Relaxed structures: Fm-3m Al(100) on P63/mmc MnAs(10-10)

8 cells of Al(100) on 3 of MnAs(10-10), with [011] along [0001]; the film is strained by +1.1% and −0.4% in the plane and −0.2% along its normal. The learned potential PET-MAD placed the film on the substrate, for up to three pairs of terminations. DFT then relaxed up to 6 Å on each side of the interface, with the rest of the substrate held and the rest of the film rigid, and the same atoms of each slab alone.

The interface (Al48As24Mn24), relaxed in r2SCAN+rVV10:
96
Lattice="0 5.6858 0 -11.208 0 0 0 0 38.4" pbc="T T F"
As -7.472 1.421 7.412
As -3.736 1.421 7.412
As 0 1.421 7.412
Mn -9.34 0 8.491
Mn -5.604 0 8.491
Mn -1.868 0 8.491
Mn -9.34 2.843 8.491
Mn -5.604 2.843 8.491
Mn -1.868 2.843 8.491
As -7.472 4.264 9.569
As -3.736 4.264 9.569
As 0 4.264 9.569
As -9.34 1.421 10.648
As -5.604 1.421 10.648
As -1.868 1.421 10.648
Mn -7.472 0 11.726
Mn -3.736 0 11.726
Mn 0 0 11.726
Mn -7.472 2.843 11.726
Mn -3.736 2.843 11.726
Mn 0 2.843 11.726
As -9.34 4.264 12.805
As -5.604 4.264 12.805
As -1.868 4.264 12.805
As -7.472 1.421 13.883
As -3.736 1.421 13.883
As 0 1.421 13.883
Mn -5.596 0 14.946
Mn -9.35 5.684 14.945
Mn -9.325 2.832 14.976
Mn -5.617 2.834 14.976
Mn -1.871 2.826 14.977
Mn -1.867 5.674 14.953
As -11.2 4.268 15.997
As -7.472 4.319 16.018
As -3.745 4.277 16.001
As -9.33 1.347 17.131
As -1.869 1.329 17.137
As -5.615 1.351 17.131
Mn -7.476 2.808 18.018
Mn -3.74 2.793 18.047
Mn -11.202 2.788 18.053
Mn -11.162 5.651 18.248
Mn -7.469 0.011 18.306
Mn -3.788 5.66 18.268
As -1.868 4.135 19.066
As -9.328 4.085 19.182
As -5.62 4.074 19.185
Al -7.464 2.057 20.749
Al -10.334 2.237 20.869
Al -4.592 2.223 20.858
Al -1.859 2.378 20.938
Al -7.473 5.055 21.02
Al -10.328 5.248 21.149
Al -4.618 5.239 21.15
Al -1.869 5.364 21.176
Al -8.869 3.668 22.933
Al -6.073 3.663 22.93
Al -8.851 0.907 22.956
Al -6.09 0.905 22.955
Al -3.267 3.708 22.964
Al -0.467 3.712 22.967
Al -3.283 0.949 23.108
Al -0.453 0.951 23.108
Al -7.472 2.32 25.037
Al -1.868 5.145 25.048
Al -10.258 5.154 25.033
Al -7.471 5.161 25.019
Al -4.684 5.153 25.033
Al -10.26 2.33 25.061
Al -4.685 2.329 25.06
Al -1.868 2.339 25.077
Al -8.873 0.89 27.067
Al -6.071 0.89 27.067
Al -3.269 0.89 27.067
Al -0.467 0.89 27.067
Al -8.873 3.733 27.067
Al -6.071 3.733 27.067
Al -3.269 3.733 27.067
Al -0.467 3.733 27.067
Al -10.277 2.311 29.075
Al -7.475 2.311 29.075
Al -4.673 2.311 29.075
Al -1.871 2.311 29.075
Al -10.277 5.154 29.075
Al -7.475 5.154 29.075
Al -4.673 5.154 29.075
Al -1.871 5.154 29.075
Al -8.876 0.887 31.099
Al -6.074 0.887 31.099
Al -3.272 0.887 31.099
Al -0.47 0.887 31.099
Al -8.876 3.73 31.099
Al -6.074 3.73 31.099
Al -3.272 3.73 31.099
Al -0.47 3.73 31.099

The strained slab of Fm-3m Al(100) alone (Al48), relaxed in r2SCAN+rVV10:
48
Lattice="0 5.6858 0 -11.208 0 0 0 0 24" pbc="T T F"
Al -10.294 2.364 6.854
Al -7.492 2.364 6.854
Al -4.69 2.364 6.854
Al -1.888 2.364 6.854
Al -10.294 5.207 6.854
Al -7.492 5.207 6.854
Al -4.69 5.207 6.854
Al -1.888 5.207 6.854
Al -8.893 0.942 8.879
Al -6.091 0.942 8.879
Al -3.289 0.942 8.879
Al -0.487 0.942 8.879
Al -8.893 3.785 8.879
Al -6.091 3.785 8.879
Al -3.289 3.785 8.879
Al -0.487 3.785 8.879
Al -10.294 2.364 10.945
Al -7.492 2.364 10.945
Al -4.69 2.364 10.945
Al -1.888 2.364 10.945
Al -10.294 5.207 10.945
Al -7.492 5.206 10.945
Al -4.689 5.207 10.945
Al -1.888 5.206 10.945
Al -8.892 0.942 13.008
Al -6.09 0.942 13.008
Al -3.288 0.942 13.008
Al -0.486 0.942 13.008
Al -8.892 3.785 13.008
Al -6.09 3.785 13.008
Al -3.288 3.785 13.008
Al -0.486 3.785 13.008
Al -10.296 2.363 15.016
Al -7.494 2.363 15.016
Al -4.692 2.363 15.016
Al -1.89 2.363 15.016
Al -10.296 5.206 15.016
Al -7.494 5.206 15.016
Al -4.692 5.206 15.016
Al -1.89 5.206 15.016
Al -8.895 0.939 17.04
Al -6.093 0.939 17.04
Al -3.291 0.939 17.04
Al -0.489 0.939 17.04
Al -8.895 3.782 17.04
Al -6.093 3.782 17.04
Al -3.291 3.782 17.04
Al -0.489 3.782 17.04
